Relaxed crystal structures

CdSnO3 (R-3), relaxed in r2SCAN+U:
{"group": "R-3", "cell": {"a": 5.476, "c": 15.02}, "sites": [["Cd", "6c", 0, 0, 0.1342], ["Sn", "6c", 0, 0, 0.3458], ["O", "18f", 0.0312, 0.3131, 0.2568]]}

CaPbO3 (R-3), relaxed in r2SCAN+U:
{"group": "R-3", "cell": {"a": 5.711, "c": 15.355}, "sites": [["Ca", "6c", 0, 0, 0.1393], ["Pb", "6c", 0, 0, 0.3513], ["O", "18f", 0.0229, 0.3055, 0.254]]}

NaBiO3 (R-3), relaxed in r2SCAN+U:
{"group": "R-3", "cell": {"a": 5.586, "c": 15.893}, "sites": [["Na", "6c", 0, 0, 0.1388], ["Bi", "6c", 0, 0, 0.3433], ["O", "18f", 0.0367, 0.3165, 0.2587]]}
